Relaxed surfaces of AlIr2O6 (P42/mnm)

Miller indices refer to the conventional cell with roughly a = 4.5 Å, c = 9.1 Å. A slab's termination, or an adsorbate's site, needn't be the most stable one. Unless it was free, the lattice is the bulk crystal's, which may come from another functional.

A (110) slab (8 Al, 16 Ir and 48 O atoms), relaxed in r2SCAN:
72
Lattice="6.2869 0 0 0 9.1383 0 0 0 26.2489" pbc="T T F"
O 0 0 7.196
O 0 3.04 7.161
O 0 6.099 7.161
Al 0 4.569 8.233
O 1.955 1.437 8.319
O 4.332 1.437 8.319
Ir 0 1.552 8.332
O 1.925 4.569 8.346
O 4.362 4.569 8.346
Ir 0 7.586 8.332
O 1.955 7.701 8.319
O 4.332 7.701 8.319
Ir 3.143 3.013 8.493
Ir 3.143 6.125 8.493
Al 3.143 0 8.587
O 0 0 9.617
O 0 3.101 9.58
O 0 6.037 9.58
O 3.143 0 10.357
O 3.143 3.099 10.378
O 3.143 6.039 10.378
Al 0 0 11.497
O 1.209 1.475 11.535
O 5.078 1.475 11.535
Ir 0 3.029 11.501
O 1.258 4.569 11.527
O 5.029 4.569 11.527
Ir 0 6.109 11.501
O 1.209 7.664 11.535
O 5.078 7.664 11.535
Ir 3.143 1.542 11.592
Al 3.143 4.569 11.626
Ir 3.143 7.596 11.592
O 3.143 0 12.842
O 3.143 3.103 12.8
O 3.143 6.035 12.8
O 0 0 13.406
O 0 3.103 13.449
O 0 6.035 13.449
Al 0 4.569 14.622
Ir 0 1.542 14.656
O 1.935 1.475 14.713
O 4.352 1.475 14.713
Ir 3.143 3.029 14.748
O 1.885 4.569 14.721
O 4.402 4.569 14.721
Ir 3.143 6.109 14.748
Ir 0 7.596 14.656
O 1.935 7.664 14.713
O 4.352 7.664 14.713
Al 3.143 0 14.752
O 0 0 15.891
O 0 3.099 15.871
O 0 6.039 15.871
O 3.143 0 16.632
O 3.143 3.101 16.668
O 3.143 6.037 16.668
Al 0 0 17.662
Ir 0 3.013 17.755
Ir 0 6.125 17.755
O 1.188 1.437 17.93
O 5.099 1.437 17.93
Ir 3.143 1.552 17.917
O 1.219 4.569 17.903
O 5.068 4.569 17.903
Ir 3.143 7.586 17.917
O 1.188 7.701 17.93
O 5.099 7.701 17.93
Al 3.143 4.569 18.016
O 3.143 0 19.053
O 3.143 3.04 19.088
O 3.143 6.099 19.088

A (101) slab (12 Al, 24 Ir and 72 O atoms), relaxed in r2SCAN:
108
Lattice="8.891 0 0 0 10.1623 0 0 0 26.3128" pbc="T T F"
O 3.92 2.841 6.69
O 8.366 2.841 6.69
O 3.463 8.364 7.13
O 7.908 8.364 7.13
Al 4.142 9.591 8.136
Al 8.588 9.591 8.136
Ir 4.411 2.855 8.312
Ir 8.857 2.855 8.312
O 1.395 9.554 8.307
O 5.841 9.554 8.307
O 3.549 1.033 8.516
O 7.995 1.033 8.516
O 0.893 4.457 8.468
O 5.339 4.457 8.468
Ir 2.28 7.677 8.475
Ir 6.725 7.677 8.475
O 3.07 6.047 8.61
O 7.516 6.047 8.61
O 3.285 8.904 9.726
O 7.73 8.904 9.726
Ir 2.165 0.471 9.837
Ir 6.611 0.471 9.837
O 1.23 2.194 9.777
O 5.675 2.194 9.777
Ir 4.39 5.493 9.819
Ir 8.836 5.493 9.819
O 0.867 7.254 9.784
O 5.313 7.254 9.784
O 3.55 3.693 9.929
O 7.996 3.693 9.929
O 1.332 4.84 11.046
O 5.778 4.84 11.046
O 0.831 9.891 11.035
O 5.276 9.891 11.035
Al 2.161 3.153 11.129
Al 6.607 3.153 11.129
Al 0.008 8.181 11.205
Al 4.453 8.181 11.205
O 3.04 1.467 11.273
O 7.486 1.467 11.273
O 3.527 6.559 11.276
O 7.973 6.559 11.276
O 0.863 2.543 12.362
O 5.309 2.543 12.362
O 1.293 7.621 12.41
O 5.738 7.621 12.41
Ir 4.403 0.778 12.462
Ir 8.848 0.778 12.462
O 3.062 4.102 12.549
O 7.508 4.102 12.549
Ir 2.191 5.86 12.503
Ir 6.636 5.86 12.503
O 3.519 9.168 12.535
O 7.964 9.168 12.535
O 1.296 0.241 13.778
O 5.741 0.241 13.778
Ir 4.414 3.549 13.81
Ir 8.859 3.549 13.81
O 0.84 5.307 13.764
O 5.285 5.307 13.764
O 3.515 1.789 13.903
O 7.961 1.789 13.903
Ir 2.18 8.631 13.851
Ir 6.626 8.631 13.851
O 3.086 6.867 13.951
O 7.531 6.867 13.951
O 1.304 2.85 15.037
O 5.75 2.85 15.037
O 0.818 7.943 15.04
O 5.263 7.943 15.04
Al 2.23 1.228 15.108
Al 6.676 1.228 15.108
Al 4.384 6.256 15.184
Al 8.83 6.256 15.184
O 3.555 4.569 15.267
O 8 4.569 15.267
O 3.053 9.681 15.277
O 7.499 9.681 15.277
O 1.327 5.716 16.384
O 5.773 5.716 16.384
O 3.09 2.155 16.528
O 7.535 2.155 16.528
Ir 2.168 3.916 16.494
Ir 6.613 3.916 16.494
O 3.453 7.215 16.536
O 7.898 7.215 16.536
Ir 4.388 8.938 16.476
Ir 8.834 8.938 16.476
O 1.062 0.506 16.587
O 5.507 0.506 16.587
O 0.848 3.362 17.703
O 5.293 3.362 17.703
Ir 0.057 1.732 17.838
Ir 4.503 1.732 17.838
O 3.116 4.952 17.845
O 7.562 4.952 17.845
O 1.327 8.377 17.797
O 5.772 8.377 17.797
Ir 2.189 6.554 18.001
Ir 6.634 6.554 18.001
O 3.618 10.018 18.006
O 8.064 10.018 18.006
Al 1.919 9.981 18.177
Al 6.365 9.981 18.177
O 1.24 1.045 19.183
O 5.685 1.045 19.183
O 1.698 6.568 19.622
O 6.143 6.568 19.622

A (210) slab (12 Al, 24 Ir and 72 O atoms), relaxed in r2SCAN with the first 48 atoms held:
108
Lattice="9.1383 0 0 0 9.9405 0 0 0 26.8347" pbc="T T F"
O 1.472 2.829 11.149
O 4.569 2.791 11.136
O 7.666 2.829 11.149
O 0 7.353 11.34
O 3.097 7.341 11.378
O 6.042 7.341 11.378
Al 0 3.976 11.531
Ir 3.028 3.976 11.531
Ir 6.111 3.976 11.531
O 0 0.599 11.722
O 3.097 0.612 11.684
O 6.042 0.612 11.684
O 1.472 5.123 11.914
O 7.666 5.123 11.914
O 4.569 5.161 11.926
Ir 1.541 6.958 12.525
Al 4.569 6.958 12.525
Ir 7.597 6.958 12.525
O 1.472 8.793 13.137
O 4.569 8.755 13.124
O 7.666 8.793 13.137
O 0 3.377 13.328
O 3.097 3.365 13.366
O 6.042 3.365 13.366
Al 0 0 13.519
Ir 3.028 0 13.519
Ir 6.111 0 13.519
O 0 6.563 13.71
O 3.097 6.576 13.673
O 6.042 6.576 13.673
O 1.472 1.147 13.902
O 7.666 1.147 13.902
O 4.569 1.185 13.914
Ir 1.541 2.982 14.513
Al 4.569 2.982 14.513
Ir 7.597 2.982 14.513
O 1.472 4.817 15.125
O 4.569 4.779 15.112
O 7.666 4.817 15.125
O 0 9.341 15.316
O 3.097 9.329 15.354
O 6.042 9.329 15.354
Al 0 5.964 15.507
Ir 3.028 5.964 15.507
Ir 6.111 5.964 15.507
O 0 2.587 15.699
O 3.097 2.6 15.661
O 6.042 2.6 15.661
O 1.492 0.986 6.983
O 7.646 0.986 6.983
O 4.569 1.054 6.966
O 3.043 5.345 7.397
O 6.096 5.345 7.397
O 0 5.38 7.451
Al 0 1.882 7.602
Ir 2.997 1.98 7.607
Ir 6.141 1.98 7.607
O 1.433 3.171 7.873
O 7.705 3.171 7.873
O 4.569 3.165 7.951
Al 4.569 5.022 8.424
Ir 1.554 4.986 8.504
Ir 7.584 4.986 8.504
O 4.569 6.829 9.096
O 1.442 6.866 9.064
O 7.697 6.866 9.064
O 0 1.388 9.342
O 3.103 1.374 9.396
O 6.035 1.374 9.396
Ir 3.008 7.943 9.59
Ir 6.13 7.943 9.59
O 0 4.606 9.737
O 3.095 4.601 9.708
O 6.043 4.601 9.708
Al 0 7.905 9.662
O 1.436 9.119 9.814
O 7.703 9.119 9.814
O 4.569 9.152 9.878
Ir 1.531 1.001 10.53
Ir 7.607 1.001 10.53
Al 4.569 0.985 10.58
O 1.475 7.104 15.884
O 4.569 7.141 15.905
O 7.663 7.104 15.884
Ir 1.552 8.92 16.524
Ir 7.587 8.92 16.524
Al 4.569 8.896 16.626
O 1.432 0.815 17.214
O 4.569 0.804 17.176
O 7.707 0.815 17.214
Al 0 1.98 17.342
O 0 5.33 17.301
O 3.125 5.373 17.343
O 6.014 5.373 17.343
Ir 3.009 1.99 17.459
Ir 6.129 1.99 17.459
O 0 8.548 17.613
O 3.041 8.555 17.65
O 6.097 8.555 17.65
O 1.415 3.041 18.041
O 7.723 3.041 18.041
O 4.569 3.106 17.984
Ir 1.571 4.902 18.492
Ir 7.567 4.902 18.492
Al 4.569 4.84 18.554
O 3.078 4.818 19.644
O 6.06 4.818 19.644
O 0 4.92 19.594

A (103) slab (10 Al, 20 Ir and 60 O atoms), relaxed in r2SCAN:
90
Lattice="4.4455 0 0 0 16.167 0 0 0 26.0008" pbc="T T F"
O 3.556 3.652 7.241
O 3.18 6.279 7.224
O 3.112 11.735 7.241
O 3.488 14.363 7.224
O 3.074 0.894 7.261
O 3.595 8.978 7.261
Ir 2.33 2.443 7.973
Ir 2.366 7.761 8.015
Ir 4.338 10.526 7.973
Ir 4.303 15.845 8.015
Al 4.3 5.088 8.092
Al 2.369 13.172 8.092
O 1.306 4.046 8.689
O 0.897 6.648 8.679
O 0.917 12.129 8.689
O 1.326 14.732 8.679
O 0.843 1.332 8.754
O 1.38 9.415 8.754
O 3.562 5.291 9.73
O 3.106 13.374 9.73
O 3.047 2.6 9.762
O 3.081 8.057 9.788
O 3.621 10.684 9.762
O 3.587 16.14 9.788
Al 0.04 1.496 10.459
Ir 2.168 4.2 10.516
Ir 0.011 6.879 10.472
Al 2.183 9.579 10.459
Ir 0.055 12.283 10.516
Ir 2.211 14.963 10.472
O 1.328 0.4 11.241
O 0.802 3.036 11.209
O 0.895 8.484 11.241
O 1.421 11.12 11.209
O 1.36 5.795 11.315
O 0.862 13.879 11.315
O 3.567 1.623 12.174
O 3.577 7.024 12.25
O 3.101 9.706 12.174
O 3.091 15.107 12.25
O 3.045 4.367 12.275
O 3.624 12.451 12.275
Ir 2.198 0.541 13.014
Ir 4.421 3.204 12.987
Al 2.223 5.914 13
Ir 0.025 8.625 13.014
Ir 2.247 11.288 12.987
Al 0 13.998 13
O 1.401 7.462 13.726
O 0.822 15.545 13.726
O 1.344 2.123 13.826
O 0.869 4.805 13.751
O 0.878 10.206 13.826
O 1.354 12.889 13.751
O 3.085 6.034 14.686
O 3.583 14.117 14.686
O 3.024 0.709 14.792
O 3.55 3.345 14.76
O 3.644 8.793 14.792
O 3.118 11.429 14.76
Al 2.263 2.25 15.542
Ir 4.434 4.95 15.528
Ir 2.277 7.629 15.485
Al 4.406 10.333 15.542
Ir 2.234 13.033 15.528
Ir 4.391 15.713 15.485
O 0.824 1.145 16.239
O 1.364 3.772 16.213
O 1.399 9.228 16.239
O 0.858 11.856 16.213
O 0.884 6.538 16.271
O 1.339 14.622 16.271
O 3.065 2.414 17.247
O 3.603 10.497 17.247
O 3.549 5.181 17.322
O 3.139 7.783 17.312
O 3.119 13.264 17.322
O 3.529 15.867 17.312
Al 0.146 6.741 17.909
Al 2.077 14.824 17.909
Ir 0.107 1.303 18.028
Ir 2.08 4.068 17.986
Ir 2.115 9.386 18.028
Ir 0.143 12.151 17.986
O 0.851 2.851 18.74
O 1.372 10.935 18.74
O 1.333 0.094 18.76
O 1.265 5.55 18.777
O 0.889 8.177 18.76
O 0.957 13.633 18.777
